Relaxed structures: Ba3Ca on amorphous ZrO2

The learned potential PET-MAD made the oxide and the electrode by melting and quenching. DFT then relaxed the atoms toward forces of 0.1 eV/Å.

A periodic stack of oxide and electrode (Ba16Ca5O84Zr42), relaxed in r2SCAN:
147
Lattice="10.5 0 0 0 10.5 0 0 0 26.2461" pbc="T T T"
Zr 8.137 9.492 0.006
Zr 7.606 2.857 0.064
O 0.481 0.842 0.273
Zr 1.625 5.696 0.433
Zr 3.887 8.547 0.408
O 5.765 1.985 0.482
Zr 1.935 2.287 0.548
O 6.23 4.5 0.666
O 8.217 0.905 0.821
O 4.787 6.798 1.089
O 6.448 9.091 1.108
O 7.72 6.901 1.27
Zr 4.661 3.618 1.593
O 2.347 7.35 1.57
O 2.475 4.169 1.659
Zr 5.392 0.405 1.826
O 3.529 1.607 1.798
O 8.564 3.169 1.873
Zr 8.745 5.31 1.93
O 9.138 9.252 1.856
O 0.232 5.669 1.987
Zr 9.912 0.682 2.081
O 3.84 9.518 2.272
O 0.986 2.039 2.518
Zr 7.533 8.386 2.9
O 0.908 9.812 2.89
O 5.831 2.413 2.952
Zr 3.944 6.851 3.075
Zr 0.741 7.69 3.059
O 4.681 4.917 3.229
O 6.617 10.23 3.292
O 7.46 4.954 3.42
Zr 2.508 0.528 3.469
O 9.229 7.164 3.581
Zr 1.281 3.968 3.69
O 2.091 5.978 3.739
O 5.884 7.41 3.714
Zr 7.836 2.876 3.818
O 9.097 1.182 3.999
O 9.805 3.844 4.163
O 2.79 2.558 4.277
O 4.293 0.347 4.64
Zr 6.167 5.642 4.868
O 8.13 9.133 4.915
Zr 4.85 2.48 4.98
Zr 6.359 10.297 5.319
O 1.69 0.308 5.41
O 6.559 3.635 5.388
O 4.3 6.152 5.587
O 1.518 4.386 5.704
Zr 9.308 7.579 5.685
Zr 2.036 6.434 5.797
Zr 9.568 0.371 5.95
O 7.607 6.385 6.116
Zr 3.166 9.664 6.291
O 7.702 0.769 6.568
Ca 2.078 2.369 6.573
O 4.308 2.22 6.829
Ba 9.389 4.23 6.806
O 0.143 6.477 6.786
O 5.159 9.522 6.833
O 9.92 9.138 6.884
O 10.36 1.79 7.089
O 2.671 7.91 7.139
Ba 5.219 7.218 8.01
Ba 5.826 1.29 8.584
Ba 0.67 7.827 8.931
Ba 0.27 1.421 9.584
Ba 3.341 4.292 11.619
Ba 8.418 4.471 11.669
Ca 8.314 9.454 11.864
Ba 3.516 9.712 11.856
Ca 6.31 1.535 13.62
Ba 5.966 7.018 13.939
Ba 0.735 1.547 14.113
Ba 0.651 7.017 14.121
Ba 4.197 3.625 16.182
Ca 4.112 10.066 16.341
Ba 8.569 3.683 16.488
Ba 8.287 10.135 16.671
Ba 6.68 6.712 18.114
Ba 2.173 6.945 18.343
O 4.344 3.477 18.723
Ca 1.859 3.004 18.893
O 7.446 3.189 18.912
O 7.567 0.378 19.074
Zr 5.98 1.725 19.185
O 4.595 6.551 19.559
O 7.946 8.096 19.876
O 2.317 4.878 20.115
O 5.033 0.15 20.224
O 0.034 3.389 20.405
Zr 4.379 4.72 20.358
O 9.144 5.522 20.38
Zr 4.578 8.657 20.426
Zr 8.428 3.616 20.593
O 0.867 7.214 20.597
Zr 8.485 9.981 20.648
O 0.066 10.248 20.612
O 2.322 1.865 20.675
O 5.354 2.686 21.046
O 6.593 5.089 21.114
O 8.929 1.613 21.263
Zr 0.668 5.35 21.256
Zr 1.61 9.034 21.302
Zr 7.883 6.816 21.447
Zr 3.861 1.065 21.702
Zr 0.528 1.642 21.705
O 6.103 7.893 21.912
O 3.415 8.018 22.044
O 7.201 10.471 22.121
O 8.784 8.391 22.384
O 4.106 4.898 22.457
O 1.977 0.27 22.619
O 8.009 3.472 22.616
Zr 5.94 3.966 22.924
O 0.838 3.373 22.998
O 1.721 5.755 22.986
O 9.381 5.819 22.986
Zr 8.148 1.436 23.29
O 3.939 2.56 23.279
O 0.99 8.391 23.287
O 10.096 0.731 23.415
O 4.773 10.495 23.359
Zr 6.229 9.081 23.539
Zr 2.839 7.35 23.788
Zr 2.679 4.071 23.908
Zr 9.725 7.629 24.047
O 6.421 2.422 24.273
O 6.313 5.334 24.258
Zr 9.859 4.377 24.459
Zr 1.074 10.332 24.615
O 7.356 10.478 24.651
O 4.922 7.835 24.819
O 9.02 2.57 24.889
O 7.639 7.828 24.884
Zr 4.636 1.469 24.976
O 2.518 1.162 25.149
O 3.038 5.78 25.176
O 0.167 6.266 25.331
O 2.391 8.751 25.313
O 9.969 9.152 25.359
O 1.095 3.859 25.593
O 3.718 3.253 25.803
Zr 6.326 6.415 25.945
O 8.621 4.777 26.066
O 4.663 10.328 26.145

A periodic stack of oxide and electrode (Ba16Ca5O84Zr42), relaxed in r2SCAN:
147
Lattice="10.5 0 0 0 10.5 0 0 0 25.3305" pbc="T T T"
O 4.361 2.77 0.07
Zr 3.891 7.567 0.161
O 2.426 0.598 0.289
Zr 8.933 9.273 0.375
O 4.943 9.369 0.379
O 8.559 2.333 0.544
Zr 6.854 5.905 0.583
O 0.97 2.929 0.659
Zr 9.568 4.269 0.65
O 10.466 0.208 1.102
Zr 6.495 2.656 1.066
O 7.361 8.025 1.101
O 2.29 8.361 1.083
O 0.663 5.27 1.542
O 4.989 6.61 1.517
O 9.967 8.131 1.591
O 3.027 4.396 1.685
O 5.218 1.097 1.877
O 7.917 10.363 1.915
O 6.069 4.503 2.023
O 8.506 5.752 1.972
Zr 1.142 7.041 2.248
Zr 5.944 9.629 2.212
Zr 2 10.251 2.174
Zr 9.303 1.391 2.505
O 9.685 3.451 2.681
Zr 1.456 3.525 2.78
O 7.394 2.3 3.018
Zr 8.437 7.547 3.018
Zr 4.376 5.051 3.085
O 0.905 1.432 3.225
O 2.877 6.631 3.242
O 3.951 9.517 3.165
Zr 7.825 4.349 3.446
O 6.476 8.256 3.611
O 1.327 8.99 3.72
Zr 4.055 1.254 3.782
O 3.402 3.183 3.753
O 10.33 6.787 3.761
O 6.046 0.286 4.297
O 5.84 3.934 4.398
O 9.181 1.151 4.549
O 7.815 6.146 4.497
O 1.107 4.313 4.59
O 8.885 8.769 4.62
Zr 3.66 7.947 4.699
O 4.516 6.045 4.999
Zr 7.189 1.837 5.111
O 2.749 0.734 5.274
Zr 0.298 8.064 5.259
Zr 0.666 0.962 5.372
O 8.255 3.728 5.5
Zr 6.941 9.072 5.479
O 2.228 7.793 6.031
O 5.02 8.725 6.071
Zr 5.002 4.398 6.208
Zr 8.354 5.797 6.422
Zr 1.061 4.346 6.526
O 10.393 6.283 6.46
O 0.194 9.823 6.457
O 7.444 0.254 6.571
O 5.75 2.49 6.588
O 0.57 2.405 6.687
O 7.784 7.815 6.951
O 3.059 4.341 7.166
O 6.463 5.236 7.268
Ba 4.342 0.466 7.376
Ca 8.951 9.633 7.949
Ba 7.872 2.823 8.168
Ba 1.69 7.605 8.588
Ba 6.14 7.245 8.957
Ca 3.289 4.17 9.539
Ca 9.695 5.055 10.242
Ba 0.942 1.213 10.905
Ba 6.529 1.033 11.54
Ba 9.253 8.542 12.516
Ba 3.543 8.573 12.501
Ba 6.418 5.273 12.884
Ba 1.286 5.345 13.227
Ba 3.576 2.119 14.228
Ba 9.548 2.187 14.52
Ba 6.027 9.822 16.291
Ba 3.262 6.415 16.586
Ca 1.445 9.797 16.785
Ba 9.009 7.323 17.067
Ba 6.757 3.597 17.175
Ca 1.828 2.978 17.669
O 10.323 9.452 18.264
O 2.602 4.876 18.357
O 2.273 8.095 18.424
O 8.025 5.366 18.591
O 4.848 9.393 18.656
O 4.763 6.322 18.884
O 7.265 7.96 18.873
O 10.419 6.535 19.119
Zr 9.805 1.012 19.235
O 8.477 2.817 19.186
O 7.888 0.348 19.267
Zr 3.789 0.706 19.277
O 3.336 2.606 19.448
Zr 9.715 4.628 19.362
Zr 3.78 7.947 19.773
Zr 0.583 8.339 19.785
Zr 3.742 4.511 19.871
Zr 6.579 6.239 19.852
O 5.879 4.063 19.983
Zr 6.535 9.492 19.979
O 5.572 1.024 20.165
O 0.338 2.726 20.232
O 2.483 10.085 20.277
Zr 7.082 2.258 20.522
O 10.347 10.203 20.693
O 2.218 4.715 21.233
O 2.204 7.715 21.228
O 4.679 9.138 21.267
O 9.507 4.765 21.391
O 4.568 6.228 21.475
O 9.885 7.844 21.531
O 8.325 1.157 21.865
O 7.308 9.154 21.933
O 7.203 6.195 21.973
Zr 0.648 3.606 22.07
Zr 2.729 9.685 22.312
O 6.858 3.16 22.352
Zr 5.795 7.872 22.424
Zr 9.323 9.726 22.372
Zr 2.695 6.177 22.701
Zr 9.325 6.371 22.832
Zr 5.852 4.789 23.023
O 3.924 0.47 23.138
O 0.72 5.586 23.13
O 0.974 10.262 23.181
O 3.919 4.465 23.262
O 3.589 8.069 23.415
O 1.849 2.662 23.521
Zr 7.996 2.046 23.712
O 9.853 2.96 23.702
O 9.081 8.222 23.931
O 9.169 0.323 24.194
O 5.739 6.62 24.201
O 6.449 1.229 24.735
Zr 0.646 1.279 24.655
O 8.672 5.599 24.654
O 6.571 4.062 24.763
O 2.753 5.987 24.803
Zr 4.415 0.776 25.011
Zr 2.777 3.882 25.04
